Relaxed structures from a DFT study of interstitial N in Al2O3 (R-3c)

They can include metastable forms, forms that only their symmetry keeps from distorting, and reference structures, such as a clean host or a free molecule. Many lattices were held, and may come from another functional. Learned potentials proposed many of the starting structures, and made any amorphous part.

A supercell with the defect (76 Al, 1 N and 114 O atoms, charge +1, net moment 2 μB), relaxed in HSE06:
191
Lattice="4.7596 10.9917 -4.3321 7.1393 -9.6178 -4.3321 -11.8989 -1.374 -4.3321" pbc="T T T"
Al 0.006 -0.004 -11.059
Al -2.383 1.38 -10.574
Al 2.38 1.374 -10.588
Al 0.004 -2.747 -10.532
O -3.106 -2.85 -9.761
O 1.456 -0.006 -9.755
O 1.65 2.857 -9.753
O -0.92 4.118 -9.75
O -3.104 -5.373 -9.749
O -0.922 -4.121 -9.741
O 1.656 -2.867 -9.737
O -0.732 -1.262 -9.744
O 4.033 -1.261 -9.749
O -3.31 0.002 -9.74
O 6.223 0.003 -9.748
O -0.726 1.261 -9.743
O 4.032 1.261 -9.749
O -3.104 2.857 -9.746
O -3.102 5.374 -9.747
Al -4.757 -5.475 -8.904
Al 0.008 -5.498 -8.897
Al -2.388 -1.371 -8.899
Al 2.384 -1.374 -8.903
Al 7.123 -1.378 -8.912
Al -4.744 2.738 -8.898
Al 0.003 2.748 -8.908
Al 4.754 2.75 -8.905
Al -2.385 6.857 -8.907
Al -4.753 -8.223 -8.426
Al -2.378 -4.123 -8.421
Al 2.382 -4.124 -8.409
Al -4.765 -0.004 -8.413
Al -0.002 0.003 -8.418
Al 4.755 0.003 -8.423
Al -2.373 4.117 -8.422
Al 2.379 4.122 -8.425
Al -4.737 8.242 -8.421
Al 9.417 0.011 -8.304
O -3.846 -9.628 -7.597
O -6.408 -8.352 -7.588
O -1.653 -8.356 -7.581
O -4.028 -6.751 -7.583
O 0.732 -6.758 -7.573
O -6.217 -5.492 -7.581
O -1.456 -5.496 -7.581
O 3.303 -5.492 -7.573
O -4.031 -4.229 -7.587
O 0.73 -4.234 -7.579
O 5.487 -4.222 -7.587
O -6.417 -2.639 -7.582
O -1.654 -2.636 -7.584
O 3.106 -2.634 -7.579
O 7.873 -2.616 -7.594
O -3.84 -1.376 -7.581
O 0.919 -1.374 -7.582
O 5.675 -1.373 -7.586
O 10.461 -1.373 -7.602
O -6.412 -0.116 -7.577
O -1.653 -0.114 -7.578
O 3.106 -0.112 -7.587
O 7.818 -0.103 -7.556
O -4.025 1.476 -7.575
O 0.728 1.486 -7.584
O 5.483 1.487 -7.58
O -6.204 2.714 -7.57
O -1.454 2.746 -7.579
O 3.302 2.747 -7.589
O 8.058 2.747 -7.586
O -4.021 3.996 -7.573
O 0.729 4.012 -7.587
O 5.487 4.008 -7.58
O -1.651 5.605 -7.583
O 3.109 5.607 -7.578
O -3.837 6.858 -7.573
O 0.915 6.874 -7.58
O -6.393 8.084 -7.575
O -1.66 8.13 -7.585
O -4.033 9.73 -7.583
O 10.216 1.495 -7.53
O -6.396 5.512 -7.526
Al 2.379 1.377 -6.755
Al -7.133 -6.869 -6.74
Al -2.379 -6.868 -6.738
Al 2.381 -6.865 -6.735
Al -0.003 -2.752 -6.745
Al 9.518 -2.751 -6.738
Al -4.766 -2.749 -6.748
Al 4.756 -2.742 -6.74
Al -7.139 1.359 -6.727
Al -2.377 1.373 -6.738
Al 7.118 1.397 -6.715
Al -4.73 5.471 -6.71
Al -0.002 5.494 -6.748
Al 4.762 5.482 -6.736
Al -2.383 9.617 -6.74
Al 2.361 -9.603 -6.253
Al -4.761 -5.499 -6.26
Al -0.001 -5.496 -6.253
Al 4.747 -5.478 -6.256
Al -7.141 -1.375 -6.26
Al -2.39 -1.378 -6.263
Al 2.381 -1.373 -6.261
Al 4.755 2.738 -6.261
Al -9.5 2.758 -6.254
Al 0.002 2.754 -6.263
Al -2.38 6.872 -6.261
Al 2.383 6.853 -6.26
Al 7.155 6.851 -6.262
Al 7.124 -1.37 -6.248
Al -4.754 2.736 -6.247
O 4.025 9.044 -5.719
O -10.206 -1.451 -5.45
O 4.063 -9.756 -5.416
O 1.651 -8.129 -5.409
O 6.416 -8.028 -5.446
O -0.924 -6.869 -5.415
O 3.835 -6.864 -5.416
O -3.111 -5.609 -5.418
O 1.649 -5.604 -5.408
O 6.41 -5.56 -5.425
O -5.495 -4.016 -5.419
O -0.728 -4.009 -5.42
O 4.024 -4.002 -5.413
O -8.062 -2.752 -5.416
O -3.314 -2.751 -5.425
O 1.452 -2.741 -5.411
O 6.213 -2.739 -5.416
O -5.497 -1.49 -5.422
O -0.735 -1.486 -5.42
O 4.027 -1.484 -5.417
O -7.86 0.115 -5.412
O -3.105 0.104 -5.4
O 1.654 0.121 -5.429
O 6.403 0.114 -5.406
O -10.434 1.395 -5.419
O -5.677 1.37 -5.405
O -0.924 1.373 -5.417
O 3.838 1.369 -5.421
O -7.857 2.638 -5.41
O -3.105 2.631 -5.407
O 1.658 2.646 -5.432
O 6.408 2.636 -5.412
O -5.474 4.222 -5.397
O -0.726 4.239 -5.418
O 4.029 4.197 -5.407
O -3.296 5.496 -5.411
O 1.456 5.503 -5.418
O 6.225 5.478 -5.408
O 4.037 6.664 -5.385
O -0.727 6.764 -5.422
O 6.449 8.323 -5.383
O 1.682 8.39 -5.414
N 4.031 10.14 -5.099
Al 4.764 -8.219 -4.576
Al -2.386 -4.126 -4.588
Al 2.375 -4.118 -4.572
Al -9.503 0.02 -4.565
Al -4.772 -0.003 -4.581
Al 0.005 -0.004 -4.63
Al 4.758 -0.005 -4.571
Al -2.375 4.125 -4.573
Al 2.368 4.124 -4.578
Al 4.898 8 -4.453
Al 2.376 -6.867 -4.088
Al -4.785 -2.769 -4.115
Al 0.002 -2.74 -4.103
Al 4.756 -2.749 -4.093
Al -7.135 1.38 -4.084
Al -2.38 1.383 -4.089
Al 2.408 1.394 -4.12
Al 4.754 5.394 -4.084
Al -0.005 5.516 -4.103
O -1.687 -2.866 -3.302
O -4.08 -1.266 -3.273
O 0.747 -1.209 -3.264
O 3.302 0.008 -3.258
O 0.742 1.364 -3.306
O -1.654 2.878 -3.257
O 0.93 4.161 -3.259
O 3.107 -5.383 -3.248
O 0.912 -4.109 -3.233
O 3.105 -2.862 -3.248
O -6.222 0.005 -3.244
O -1.44 -0.004 -3.22
O -4.024 1.253 -3.234
O 3.113 2.866 -3.248
O 3.112 5.376 -3.24
Al -2.48 -1.387 -2.52
Al 2.395 -1.375 -2.416
Al -0.011 2.858 -2.414
Al 0.142 0.254 -2.048

A supercell with the defect (76 Al, 1 N and 114 O atoms, charge +1), relaxed in HSE06:
191
Lattice="4.7596 10.9917 -4.3321 7.1393 -9.6178 -4.3321 -11.8989 -1.374 -4.3321" pbc="T T T"
Al 0.004 -0.001 -11.075
Al 0.006 -2.762 -10.602
Al -2.381 1.392 -10.598
Al 2.377 1.364 -10.588
O -3.094 -2.88 -9.786
O -0.715 -1.27 -9.758
O -3.112 2.884 -9.766
O -3.108 5.388 -9.752
O -3.11 -5.394 -9.742
O -0.924 -4.121 -9.738
O 1.649 -2.857 -9.745
O 4.029 -1.262 -9.737
O -3.332 0.027 -9.734
O 1.45 -0.004 -9.742
O 6.219 0 -9.745
O -0.745 1.244 -9.731
O 4.029 1.259 -9.75
O 1.65 2.846 -9.742
O -0.926 4.088 -9.738
Al -2.338 -1.383 -9.008
Al -4.763 -5.517 -8.903
Al 0.005 -5.5 -8.908
Al 2.376 -1.373 -8.902
Al 7.14 -1.379 -8.911
Al 0.003 2.727 -8.894
Al 4.758 2.749 -8.924
Al -4.753 2.88 -8.918
Al -2.399 6.856 -8.88
Al -4.893 0.293 -8.589
Al -4.76 -8.264 -8.425
Al -2.379 -4.153 -8.422
Al 2.387 -4.122 -8.424
Al -0.009 -0.008 -8.415
Al 4.751 -0.002 -8.426
Al 9.527 -0.001 -8.429
Al -2.366 4.128 -8.422
Al 2.374 4.117 -8.425
Al -4.761 8.249 -8.421
N -3.888 -1.774 -7.766
O -3.838 -9.627 -7.577
O -6.414 -8.36 -7.583
O -1.645 -8.365 -7.586
O -4.028 -6.802 -7.572
O 0.735 -6.764 -7.591
O -6.218 -5.509 -7.579
O -1.451 -5.507 -7.58
O 3.305 -5.497 -7.586
O -4.026 -4.327 -7.557
O 0.732 -4.24 -7.586
O 5.488 -4.232 -7.578
O -6.405 -2.648 -7.556
O -1.675 -2.632 -7.556
O 3.107 -2.633 -7.578
O 7.861 -2.635 -7.587
O 0.908 -1.378 -7.577
O 5.683 -1.365 -7.572
O 10.442 -1.373 -7.583
O -1.719 -0.159 -7.57
O 3.103 -0.113 -7.578
O 7.872 -0.111 -7.586
O -6.463 -0.049 -7.644
O 0.715 1.47 -7.573
O 5.483 1.493 -7.594
O 10.242 1.482 -7.569
O -4.035 1.617 -7.632
O -1.46 2.742 -7.579
O 3.293 2.747 -7.588
O -6.227 2.779 -7.591
O 8.061 2.754 -7.599
O 0.725 4.002 -7.579
O 5.47 4.027 -7.608
O -4.03 4.068 -7.593
O -6.417 5.616 -7.581
O -1.654 5.601 -7.569
O 3.106 5.612 -7.587
O -3.84 6.881 -7.574
O 0.926 6.868 -7.573
O -6.411 8.134 -7.582
O -1.655 8.117 -7.556
O -4.028 9.728 -7.579
O -4.269 -0.722 -7.227
Al 9.513 -2.752 -6.75
Al 7.139 1.377 -6.814
Al -7.154 -6.87 -6.746
Al -2.367 -6.889 -6.741
Al 2.384 -6.872 -6.749
Al 0.034 -2.773 -6.737
Al 4.761 -2.749 -6.739
Al -7.154 1.401 -6.738
Al -2.395 1.39 -6.745
Al 2.375 1.371 -6.737
Al -4.763 5.518 -6.735
Al -0.002 5.487 -6.733
Al 4.757 5.512 -6.749
Al -2.383 9.617 -6.734
Al -4.847 -2.98 -6.621
Al 2.383 -9.617 -6.254
Al -4.746 -5.595 -6.25
Al 0.001 -5.504 -6.261
Al 4.761 -5.496 -6.261
Al 2.39 -1.371 -6.252
Al 7.132 -1.371 -6.269
Al -9.526 2.746 -6.258
Al -0.003 2.745 -6.251
Al -4.765 2.771 -6.267
Al 4.723 2.78 -6.293
Al 2.376 6.871 -6.252
Al 7.143 6.896 -6.27
Al -7.143 -1.378 -6.245
Al -2.381 6.869 -6.242
Al -2.24 -1.386 -6.12
O 6.39 2.763 -5.496
O 4.034 -9.728 -5.414
O 1.651 -8.131 -5.423
O 6.412 -8.137 -5.413
O -0.924 -6.875 -5.425
O 3.837 -6.868 -5.423
O -3.102 -5.625 -5.407
O 1.652 -5.606 -5.425
O 6.41 -5.616 -5.414
O -5.488 -4.1 -5.367
O -0.724 -4.005 -5.421
O 4.038 -4.007 -5.417
O -8.058 -2.754 -5.409
O 1.475 -2.754 -5.419
O -3.301 -2.741 -5.414
O 6.227 -2.74 -5.402
O -5.523 -1.554 -5.358
O -10.238 -1.48 -5.412
O -0.653 -1.484 -5.378
O 4.044 -1.479 -5.41
O -7.86 0.113 -5.419
O -3.084 0.092 -5.392
O 1.667 0.114 -5.407
O 6.418 0.162 -5.41
O -10.44 1.369 -5.416
O -5.668 1.359 -5.439
O -0.922 1.362 -5.418
O 3.84 1.388 -5.429
O -7.865 2.635 -5.419
O -3.112 2.631 -5.421
O 1.649 2.636 -5.417
O -5.488 4.24 -5.418
O -0.732 4.229 -5.413
O 4.018 4.252 -5.425
O -3.304 5.499 -5.407
O 1.452 5.496 -5.417
O 6.201 5.545 -5.431
O -0.73 6.756 -5.41
O 4.023 6.771 -5.418
O 1.653 8.358 -5.416
O 6.412 8.366 -5.415
O 3.841 9.622 -5.413
Al 4.758 -8.24 -4.581
Al -2.37 -4.137 -4.564
Al 2.387 -4.126 -4.581
Al -9.512 0.002 -4.571
Al -4.767 -0.018 -4.563
Al 4.755 0.014 -4.576
Al -2.381 4.12 -4.574
Al 2.371 4.126 -4.575
Al 4.763 8.25 -4.576
Al 0.035 0.027 -4.542
Al 2.371 -6.861 -4.105
Al 4.759 -2.753 -4.096
Al 0.024 -2.744 -4.073
Al -7.134 1.369 -4.095
Al -2.373 1.376 -4.083
Al 2.396 1.385 -4.09
Al -0.005 5.495 -4.089
Al 4.737 5.514 -4.097
Al -4.767 -2.748 -4.026
O 3.102 -5.38 -3.259
O 0.926 -4.114 -3.255
O -1.646 -2.852 -3.257
O 3.113 -2.854 -3.25
O -6.213 -0.004 -3.251
O -4.028 1.256 -3.255
O -1.648 2.858 -3.251
O 3.102 2.873 -3.251
O 3.1 5.389 -3.251
O -4.024 -1.263 -3.237
O 0.745 -1.255 -3.235
O -1.447 0 -3.247
O 3.317 0.004 -3.247
O 0.74 1.268 -3.246
O 0.919 4.124 -3.248
Al -2.369 -1.37 -2.399
Al 2.391 -1.367 -2.4
Al 0.002 2.75 -2.406
Al 0.01 0 -1.913
